Crystal record: Nb2Cd3Sb3P (R3m)

Nb2Cd3Sb3P was derived from Nb2Cd3As4 (P-43m; itself a randomly generated crystal) by replacing As by P, then replacing 75% of the P by Sb in an ordered pattern.

How was it computed?
We optimised the atoms and lattice with plane-wave r2SCAN in VASP, keeping the symmetry. For comparison we relaxed it with PBEsol (GPAW) and the machine-learned potential PET-OMAD-S.

Computing times, on virtual CPUs of a shared AMD EPYC server
Method | k-points | One run
r2SCAN (VASP) | 5×5×5 | not given
r2SCAN (GPAW) | 5×5×5 | 4.3 min on 4 CPUs
PBEsol (GPAW) | 5×5×5 | 2.4 min on 2 CPUs
LAK (VASP) | 5×5×5 | not given
PET-OMAD-S | n/a | under 1 s on 1 CPU
One run is the wall time to compute the 9-atom cell from scratch, at fixed geometry with those k-points, plus any analysis of its bands, orbitals and charges, which differs between methods.

The formation energy's elemental references include orthorhombic P. The density of states is a broadened average over interpolated bands, and can be 20% or more from the value at the Fermi level itself.

Where are the atoms?
The crystal is trigonal (R3m). Its primitive cell in extended XYZ format, in Å:
9
Lattice="-6.2363 -0.1155 0.1155 -0.1155 0.1155 6.2363 0.1155 6.2363 0.1155" pbc="T T T"
Sb -1.616 4.596 1.756
Sb -4.596 4.596 4.735
Sb -4.596 1.616 1.756
P -1.526 1.526 4.825
Nb -6.1 6.1 0.252
Nb -2.914 2.914 3.438
Cd -0.221 0.221 3.082
Cd -0.221 3.27 6.131
Cd -3.27 0.221 6.131

What is known of its stability?
At 0 K, PET-OMAD-S finds a vibration that is very soft or unstable. In r2SCAN it is unstable against its elements.

What does the calculation predict?
Property | Method and value
Formation energy (eV/atom) | r2SCAN gives 0.106, PBEsol gives 0.180, PET-OMAD-S gives 0.134
Volume per atom (Å³) | r2SCAN gives 26.92, PBEsol gives 25.95, PET-OMAD-S gives 26.11
Density of states within 0.4 eV of E_F (states/eV per atom) | r2SCAN gives 0.63, PBEsol gives 0.63

It has no band gap in r2SCAN, and the states at the Fermi level are mainly Nb d.